Relaxed structures: amorphous Ge16Te52Se32

A learned potential made each cell by melting and quenching, and DFT then relaxed it at 0 K.

A cell of the glass, with its volume free (16 Ge, 32 Se and 52 Te atoms), relaxed in r2SCAN+rVV10:
100
Lattice="14.9704 0 0 0 14.9704 0 0 0 14.9704" pbc="T T T"
Se 9.558 1.109 0.134
Ge 3.043 4.56 0.115
Te 14.271 1.79 1.189
Se 6.281 2.948 1.237
Se 10.927 4.706 1.199
Se 3.417 8.217 1.153
Te 13.2 8.556 1.24
Te 4.703 14.166 1.35
Ge 4.233 1.722 1.409
Ge 0.172 13.06 1.494
Te 1.863 11.034 1.712
Te 14.817 6.299 1.789
Te 6.206 11.028 1.869
Ge 10.294 2.526 1.951
Se 13.05 12.255 2.297
Se 9.884 9.444 2.432
Se 0.882 0.121 2.537
Se 6.804 6.998 2.599
Te 2.872 5.137 2.685
Ge 5.209 8.741 2.691
Te 12.203 1.138 3.133
Te 8.542 13.692 3.161
Te 3.277 2.533 3.685
Se 8.769 2.832 3.691
Ge 8.537 8.113 3.806
Se 0.906 9.749 3.796
Te 13.367 5.914 4.159
Ge 14.073 11.199 4.227
Te 10.447 11.274 4.356
Te 5.54 0.471 4.654
Se 9.835 6.309 4.7
Se 4.047 8.799 4.837
Te 9.734 0.619 4.87
Te 2.268 13.4 4.89
Te 6.499 12.804 4.973
Se 12.445 9.845 5.267
Te 14.688 3.912 5.429
Se 7.752 9.545 5.562
Se 14.859 12.961 5.703
Ge 5.91 8.202 6.229
Se 6.133 5.833 6.255
Te 11.549 13.47 6.357
Te 0.052 7.924 6.52
Te 11.232 3.444 6.552
Ge 8.467 5.809 6.595
Te 1.563 5.474 6.882
Te 4.062 12.292 6.931
Te 4.111 0.248 7.194
Se 2.846 2.915 7.162
Se 8.841 3.626 7.408
Se 6.563 0.811 7.925
Te 14.369 0.841 8.037
Te 2.124 8.984 7.968
Se 9.293 7.498 8.115
Se 5.539 8.821 8.533
Te 13.993 11.142 8.498
Te 9.905 14.143 8.485
Te 12.656 4.88 8.639
Ge 1.556 2.058 8.946
Te 6.258 12.1 9.175
Te 11.496 10.456 9.354
Ge 7.546 8.073 9.682
Se 3.014 0.563 10.061
Te 4.325 5.09 10.224
Te 10.567 5.537 10.23
Te 1.984 12.546 10.191
Te 6.793 14.67 10.183
Ge 13.179 0.941 10.348
Se 0.81 3.82 10.323
Te 14.519 7.041 10.339
Te 0.748 9.847 10.324
Te 10.623 1.546 10.492
Ge 11.048 12.808 10.452
Se 8.389 9.936 10.804
Te 4.957 2.524 11.178
Se 13.185 13.642 11.238
Te 7.082 6.127 11.434
Te 4.35 11.934 11.395
Se 3.66 8.491 12.011
Te 10.696 8.577 12.003
Te 14.735 2.205 12.076
Se 7.433 2.726 12.292
Te 10.617 3.689 12.459
Ge 3.57 6.19 12.521
Te 9.491 12.71 12.554
Te 13.475 7.639 12.804
Te 9.093 6.865 13.507
Se 1.496 5.609 13.601
Te 11.157 10.866 13.681
Te 5.8 14.604 13.849
Se 2.954 11.541 13.961
Te 13.206 0.082 14.05
Ge 4.136 9.508 14.147
Se 0.268 13.524 14.121
Se 5.086 5.392 14.153
Te 12.677 4.105 14.396
Te 6.692 9.864 14.376
Ge 7.295 1.707 14.452
Se 2.72 2.266 14.647
Te 0.192 9.646 14.612

A cell of the glass, with its volume free (16 Ge, 32 Se and 52 Te atoms), relaxed in r2SCAN+rVV10:
100
Lattice="14.9563 0 0 0 14.9563 0 0 0 14.9563" pbc="T T T"
Te 8.075 2.021 0.436
Ge 7.227 10.608 0.539
Te 1.559 12.002 0.486
Te 13.364 13.663 0.489
Te 1.384 1.633 0.634
Te 7.927 13.126 0.593
Ge 9.784 3.988 0.669
Ge 1.398 8.01 0.736
Te 14.914 5.859 1.058
Te 14.721 9.979 1.292
Se 11.851 3.54 1.798
Se 5.5 4.611 1.987
Se 3.455 8.169 1.959
Se 8.979 5.751 2.054
Se 11.035 8.88 2.295
Se 4.986 0.701 2.388
Ge 6.56 2.509 2.454
Te 14.151 0.27 2.611
Se 2.437 2.953 2.643
Ge 6.261 13.637 2.581
Te 6.917 9.255 2.772
Te 2.353 13.251 2.789
Se 4.583 12.015 3.122
Ge 10.995 5.273 3.203
Te 10.063 14.313 3.3
Se 12.292 7.272 3.431
Te 9.286 10.107 3.8
Te 12.426 11.403 3.91
Te 4.574 5.289 4.292
Se 0.807 2.841 4.383
Se 7.785 2.709 4.481
Te 14.804 9.989 4.473
Te 7.776 13.397 4.692
Te 13.566 13.697 5.09
Te 3.622 9.259 5.202
Se 11.028 4.233 5.359
Ge 6.785 4.628 5.478
Se 14.671 6.127 5.549
Se 8.079 6.65 5.503
Te 11.223 0.084 5.739
Se 4.321 1.476 5.709
Ge 2.124 2.154 6.316
Ge 10.079 5.957 6.673
Se 11.273 8.071 6.771
Se 13.59 2.779 6.999
Te 3.121 11.35 6.969
Te 5.338 13.048 7.061
Se 1.227 0.139 7.241
Ge 13.514 7.443 7.189
Te 4.43 7.49 7.203
Ge 14.917 4.681 7.418
Te 14.822 9.676 7.353
Te 7.762 0.474 7.605
Ge 5.506 1.807 7.776
Te 6.942 10.799 7.827
Te 9.488 11.794 7.784
Se 2.172 3.963 7.898
Te 6.244 4.293 7.976
Te 13.62 12.434 8.435
Ge 14.493 1.21 8.57
Te 8.495 8.211 8.812
Se 12.623 14.815 9.036
Se 13.902 6.045 9.089
Se 10.773 2.845 9.178
Te 9.857 5.275 9.198
Te 3.061 8.823 9.275
Te 1.248 12.844 9.542
Se 4.116 1.166 9.594
Ge 8.855 1.576 9.755
Se 2.132 6.571 10.437
Te 6.561 6.998 10.398
Se 0.514 2.076 10.584
Te 10.142 11.641 10.58
Te 10.432 8.872 10.828
Te 4.21 12.53 10.975
Se 7.296 2.81 11.096
Te 7.106 13.57 11.091
Ge 5.855 0.917 11.241
Te 3.978 5.053 11.238
Te 5.146 9.296 11.167
Se 9.501 14.801 11.232
Te 13.305 8.727 11.826
Te 1.156 11.226 11.835
Te 14.635 0.458 12.403
Te 13.396 11.389 12.447
Te 2.939 14.048 12.98
Te 12.406 2.01 13.119
Se 10.05 4.453 13.342
Te 11.665 6.551 13.264
Te 14.442 5.269 13.405
Te 1.903 3.409 13.491
Se 2.312 8.358 13.518
Te 4.884 0.947 13.63
Se 10.314 11.448 13.627
Te 4.291 5.18 14.006
Te 8.958 9.344 13.983
Se 6.142 7.219 14.182
Te 11.122 14.785 14.216
Se 5.105 10.875 14.422
Ge 4.364 8.648 14.739

A cell of the glass, with its volume free (16 Ge, 32 Se and 52 Te atoms), relaxed in r2SCAN+rVV10:
100
Lattice="15.0304 0 0 0 15.0304 0 0 0 15.0304" pbc="T T T"
Te 12.234 8.219 0.008
Ge 9.08 1.78 0.148
Te 13.149 4.749 0.097
Ge 7.058 10.97 0.119
Te 9.591 7.042 0.214
Ge 10.528 4.685 0.279
Se 6.737 1.587 0.493
Se 3.052 10.643 0.899
Ge 6.813 14.364 1.216
Se 4.602 7.543 1.845
Se 9.051 13.889 1.918
Te 0.501 14.52 2.138
Te 13.262 0.99 2.241
Te 10.182 2.937 2.239
Te 12.243 12.283 2.204
Te 10.214 10.299 2.321
Se 6.767 10.551 2.431
Ge 4.501 9.844 2.602
Te 2.581 4.861 2.715
Se 5.063 14.038 2.776
Te 14.097 9.264 3.031
Se 14.017 6.721 3.107
Te 6.47 4.814 3.559
Se 14.025 2.966 3.883
Te 1.486 2.741 4.088
Te 9.059 5.57 4.173
Te 1.686 11.707 4.405
Se 8.06 1.135 4.543
Se 3.778 10.191 4.837
Ge 6.002 14.953 4.758
Te 2.523 6.655 4.854
Te 8.532 8.263 4.864
Te 8.227 12.035 4.96
Te 12.138 9.73 5.067
Ge 6.655 2.911 5.308
Se 4.593 1.728 5.445
Te 13.781 12.648 5.506
Te 14.331 6.397 5.675
Se 2.96 13.512 5.894
Te 11.612 7.098 5.971
Te 6.04 8.036 5.984
Te 11.065 3.461 6.266
Se 6.3 13.15 6.298
Te 1.376 0.301 6.627
Te 11.62 14.004 6.782
Te 3.531 5.466 7.08
Te 9.941 11.816 7.091
Te 1.326 9.804 7.201
Se 7.183 3.691 7.501
Te 13.049 2.085 7.681
Ge 9.246 2.602 7.927
Se 9.044 0.2 7.964
Te 6.312 9.965 8.012
Te 14.484 11.734 8.016
Te 1.272 4.142 8.13
Se 5.064 0.432 8.644
Se 8.729 6.578 8.625
Te 14.441 6.41 8.933
Te 12.211 8.769 8.959
Te 1.024 15.004 9.336
Te 1.27 8.388 9.546
Ge 7.263 8.177 9.642
Se 9.956 3.435 10.031
Ge 3.277 1.167 10.057
Ge 11.972 2.167 10.086
Te 3.459 11.786 10.077
Ge 10.26 7.514 10.165
Te 3.236 3.834 10.326
Ge 9.4 14.592 10.3
Se 5.396 7.171 10.704
Te 6.275 12.012 10.729
Se 9.209 12.358 10.737
Ge 5.967 14.618 10.693
Se 11.588 0.046 11.064
Se 8.784 8.99 11.311
Se 12.771 9.73 11.303
Te 13.99 3.051 11.394
Se 7.797 0.862 11.487
Se 11.364 6.023 11.631
Se 4.165 0.282 12.116
Se 14.945 6.549 12.187
Te 1.747 11.8 12.22
Te 6.909 5.809 12.295
Te 5.523 3.426 12.385
Ge 12.813 7.696 12.552
Te 0.625 14.301 12.652
Se 3.013 7.607 13.204
Se 9.466 3.46 13.544
Se 6.128 9.332 13.693
Te 13.383 2.221 14.008
Se 6.156 13.041 14.396
Te 1.631 3.333 14.507
Te 1.051 6.502 14.482
Te 14.717 10.051 14.516
Te 12.949 12.146 14.602
Te 10.009 14.465 14.643
Te 1.989 0.298 14.895
Te 4.263 3.923 14.899
Ge 4.16 8.787 14.881
Se 9.399 10.7 14.857

A cell of the glass, with its volume free (16 Ge, 32 Se and 52 Te atoms), relaxed in r2SCAN+rVV10:
100
Lattice="14.9947 0 0 0 14.9947 0 0 0 14.9947" pbc="T T T"
Te 11.63 2.961 0.152
Se 1.353 11.337 0.249
Te 10.206 13.544 0.435
Te 3.925 1.712 0.597
Te 5.75 12.728 0.689
Ge 8.325 4.57 0.755
Se 10.653 5.135 1.111
Ge 5.433 10.235 1.24
Se 10.954 8.47 1.554
Se 7.654 9.427 1.644
Se 1.544 7.767 1.762
Ge 8.279 1.757 1.907
Ge 0.507 3.167 2.097
Te 10.873 1.528 2.35
Te 0.512 14.312 2.264
Se 14.299 5.2 2.525
Te 13.237 12.511 2.463
Te 3.043 3.399 2.64
Te 7.983 12.573 2.643
Se 5.201 6.688 2.7
Se 7.314 3.784 2.778
Se 4.02 10.373 3.153
Ge 3.367 8.09 3.273
Te 7.007 0.063 3.385
Te 10.929 10.208 3.375
Ge 6.989 8.062 3.537
Te 14.275 1.456 3.706
Se 8.954 6.802 4.024
Te 0.056 11.092 4.253
Te 11.484 13.851 4.433
Te 12.948 4.269 4.506
Te 13.195 8.98 4.541
Te 2.67 13.666 4.53
Se 6.424 9.563 5.323
Se 2.681 7.535 5.433
Se 5.095 1.821 5.743
Se 8.938 3.126 5.657
Ge 8.347 5.414 5.933
Te 5.001 12.934 5.993
Te 14.281 6.126 6.198
Se 6.041 5.843 6.3
Te 0.501 14.182 6.316
Te 1.849 9.948 6.511
Te 2.421 4.557 6.621
Se 8.399 14.789 6.826
Te 10.055 11.039 6.92
Ge 4.912 3.845 6.988
Te 12.156 13.565 6.992
Ge 6.006 0.064 7.113
Te 8.151 8.921 7.084
Te 12.404 9.479 7.38
Se 12.461 2.923 7.511
Ge 10.118 3.522 7.704
Se 9.789 5.868 7.81
Te 1.412 2.26 7.907
Se 0.763 12.249 7.94
Te 0.339 8.513 8.327
Te 13.376 5.017 8.658
Te 5.853 10.433 8.882
Te 3.101 13.684 8.918
Se 5.471 3.266 9.19
Te 9.213 14.961 9.204
Se 5.501 14.893 9.407
Se 9.158 2.516 9.632
Te 14.216 0.516 9.847
Te 8.225 11.607 9.936
Te 2.383 5.924 10.179
Ge 1.246 3.444 10.254
Te 12.411 9.549 10.394
Te 3.83 11.433 10.428
Ge 4.969 5.077 10.608
Te 6.443 7.228 10.865
Se 12.656 12.026 10.863
Te 1.186 14.202 11.278
Te 13.905 3.1 11.4
Te 9.893 8.788 11.362
Se 2.798 2.381 11.758
Te 9.851 4.778 12.066
Se 14.07 5.762 12.369
Se 5.739 3.815 12.487
Te 7.254 11.964 12.542
Ge 7.403 5.523 12.598
Te 4.78 0.137 12.739
Ge 1.338 6.216 12.658
Se 1.303 8.584 12.832
Te 7.494 14.676 12.832
Te 14.344 11.487 12.867
Te 10.825 7.044 13.298
Te 11.783 0.005 13.41
Te 3.296 12.919 13.85
Te 14.358 14.176 13.837
Te 10.178 11.202 13.886
Ge 2.358 3.059 14.005
Se 2.744 5.393 14.348
Se 4.532 9.03 14.418
Se 8.032 2.465 14.592
Se 0.122 2.642 14.749
Se 7.195 6.407 14.796
Te 12.525 9.901 14.796
Ge 2.221 9.167 14.948

A cell of the glass, with its volume free (16 Ge, 32 Se and 52 Te atoms), relaxed in r2SCAN+rVV10:
100
Lattice="14.9973 0 0 0 14.9973 0 0 0 14.9973" pbc="T T T"
Se 2.219 4.788 0.104
Te 13.932 11.581 0.346
Te 8.283 6.062 0.891
Te 11.867 14.639 0.88
Se 8.218 12.922 1.223
Se 10.592 9.628 1.301
Te 5.27 3.648 1.416
Ge 1.76 6.704 1.447
Te 1.329 10.939 1.424
Te 3.676 1.495 1.984
Se 3.75 7.927 1.99
Te 8.223 2.28 2.133
Te 12.388 6.795 2.062
Ge 4.521 12.739 2.183
Se 5.669 14.84 2.236
Te 14.633 3.043 2.376
Te 12.056 4.042 2.533
Te 6.75 9.506 2.691
Se 2.221 13.022 2.764
Te 10.758 1.118 2.981
Se 8.815 4.691 2.978
Se 12.129 12.429 3.097
Ge 9.294 9.86 3.322
Se 0.911 6.519 3.682
Se 5.568 11.384 3.891
Ge 3.071 7.38 4.206
Te 9.889 12.212 4.345
Te 13.718 14.159 4.42
Se 9.981 7.897 4.548
Te 0.626 3.422 4.904
Se 4.779 5.892 4.922
Te 13.767 10.031 4.948
Te 7.62 14.841 4.983
Se 2.87 9.394 5.451
Te 1.131 0.754 5.623
Te 5.008 14.928 5.911
Te 11.104 3.504 5.975
Ge 14.284 12.285 6.185
Se 6.805 9.006 6.511
Se 7.197 3.392 6.565
Te 1.913 12.515 6.631
Ge 9.146 8.427 6.73
Se 9.082 0.063 7.069
Ge 4.068 5.43 7.139
Se 3.543 3.125 7.341
Te 13.392 8.641 7.29
Ge 9.228 2.473 7.407
Ge 5.589 1.931 7.481
Se 1.858 6.21 7.542
Ge 2.295 8.537 7.589
Se 10.303 10.234 7.709
Se 9.53 6.411 7.938
Ge 0.332 0.753 8.181
Te 7.964 11.546 8.28
Te 12.744 0.397 8.428
Te 12.577 3.49 8.39
Te 13.084 12.492 8.487
Ge 5.918 8.22 8.594
Te 5.26 13.049 8.623
Se 0.384 9.436 8.713
Se 5.635 5.891 8.846
Se 3.928 9.418 9.052
Te 1.646 13.668 9.112
Se 1.152 2.678 9.357
Se 6.074 0.989 9.633
Te 9.804 3.06 9.912
Te 9.444 13.278 9.868
Te 10.189 7.471 10.172
Te 12.86 6.603 10.512
Se 7.183 8.887 10.521
Te 7.001 3.216 10.578
Te 14.32 2.983 11.133
Te 1.172 6.026 11.235
Te 5.334 12.033 11.169
Te 10.639 11.127 11.253
Te 1.618 8.885 11.688
Te 14.148 0.193 11.944
Te 7.527 6.744 11.854
Te 3.556 3.123 12.263
Te 1.928 11.83 12.268
Te 6.89 14.129 12.431
Te 14.264 11.937 12.516
Te 3.204 0.407 12.567
Te 12.505 8.176 12.78
Te 4.981 6.457 13.221
Te 3.904 8.938 13.298
Se 10.995 12.34 13.497
Te 5.986 3.203 13.624
Te 11.204 1.363 13.719
Ge 0.504 5.779 13.722
Se 7.674 10.339 13.695
Se 13.508 4.447 14.005
Te 0.907 0.413 14.067
Te 8.545 1.178 14.13
Se 9.913 5.074 14.233
Ge 6.745 12.423 14.42
Ge 12.018 6.243 14.554
Se 0.327 7.849 14.949
Ge 9.44 11.244 14.994
Se 4.48 11.952 14.965

A cell of the glass, with its volume free (16 Ge, 32 Se and 52 Te atoms), relaxed in r2SCAN+rVV10:
100
Lattice="15.1253 0 0 0 15.1253 0 0 0 15.1253" pbc="T T T"
Te 9.017 3.491 0.102
Se 15.083 10.144 0.354
Te 8.814 12.313 0.38
Te 2.224 1.23 0.51
Te 9.494 0.781 0.557
Se 11.973 0.66 1.195
Te 10.025 10.039 1.319
Se 6.486 11.683 1.263
Te 13.531 8.529 1.574
Te 3.323 11.868 1.634
Te 0.112 6.358 1.658
Te 11.934 3.801 1.821
Te 3.922 5.567 1.795
Se 0.415 2.496 2.018
Te 10.858 6.415 2.09
Ge 0.804 11.388 2.194
Te 7.901 4.543 2.41
Te 2.462 7.75 2.592
Te 3.528 0.516 2.842
Se 6.054 2.701 2.751
Se 14.626 13.339 2.808
Te 5.418 8.648 3.531
Ge 6.748 12.111 3.599
Se 7.217 14.449 3.623
Ge 1.807 2.18 3.93
Te 13.668 3.944 3.975
Se 0.606 10.218 4.279
Se 12.03 10.888 4.348
Te 10.344 12.846 4.299
Se 2.547 4.286 4.742
Te 11.289 7.139 4.685
Te 4.652 11.033 4.746
Ge 14.14 11.951 4.669
Se 8.563 11.056 4.758
Te 9.787 2.376 5.24
Te 12.461 1.822 5.384
Te 6.105 2.611 5.35
Te 0.731 0.462 5.556
Te 8.719 6.454 5.56
Ge 6.606 0.028 5.814
Te 5.115 6.686 5.801
Se 14.302 13.08 6.739
Se 2.898 8.861 6.778
Te 4.387 14.197 6.805
Ge 2.735 3.671 7.045
Te 9.311 4.256 7.208
Se 2.032 10.964 7.398
Te 13.292 9.094 7.472
Te 8.478 14.328 7.528
Te 5.515 8.631 7.673
Ge 3.705 1.415 7.788
Ge 0.245 1.356 7.976
Te 10.055 10.518 7.981
Te 0.343 3.929 8.074
Se 4.189 5.134 8.09
Te 8.417 7.84 8.261
Ge 13.508 11.528 8.414
Te 5.938 2.555 8.743
Se 13.359 0.442 8.853
Te 7.761 11.806 8.944
Se 11.466 12.521 9.044
Se 2.038 0.402 9.272
Ge 7.042 0.309 9.501
Te 1.193 7.666 9.484
Ge 1.538 10.261 9.6
Se 9.883 2.281 9.744
Te 12.127 8.302 9.852
Se 14.867 11.609 10.38
Se 8.077 9.322 10.523
Te 5.386 13.789 10.646
Se 3.607 10.789 10.666
Te 13.151 4.243 10.753
Ge 13.426 1.629 10.938
Te 8.953 4.479 10.946
Se 8.735 0.698 11.104
Se 4.699 7.04 11.072
Te 14.444 7.691 11.441
Te 3.955 3.156 11.765
Te 0.693 1.41 11.975
Ge 6.594 8.125 11.954
Se 11.777 0.558 12.304
Te 11.305 11.238 12.531
Te 11.186 4.58 12.604
Se 6.845 13.747 12.766
Se 7.931 6.46 12.915
Ge 3.696 10.179 12.982
Te 11.38 8.55 13.065
Te 2.141 4.666 13.189
Ge 3.808 6.631 13.263
Te 6.07 2.752 13.473
Se 5.997 9.868 13.489
Se 2.337 8.433 13.799
Se 14.63 2.456 14.051
Te 2.943 12.419 14.06
Ge 13.19 0.556 14.227
Te 14.574 13.512 14.163
Te 5.764 0.217 14.484
Se 9.269 8.414 14.567
Te 12.188 12.282 14.926
Se 5.448 6.319 15.007
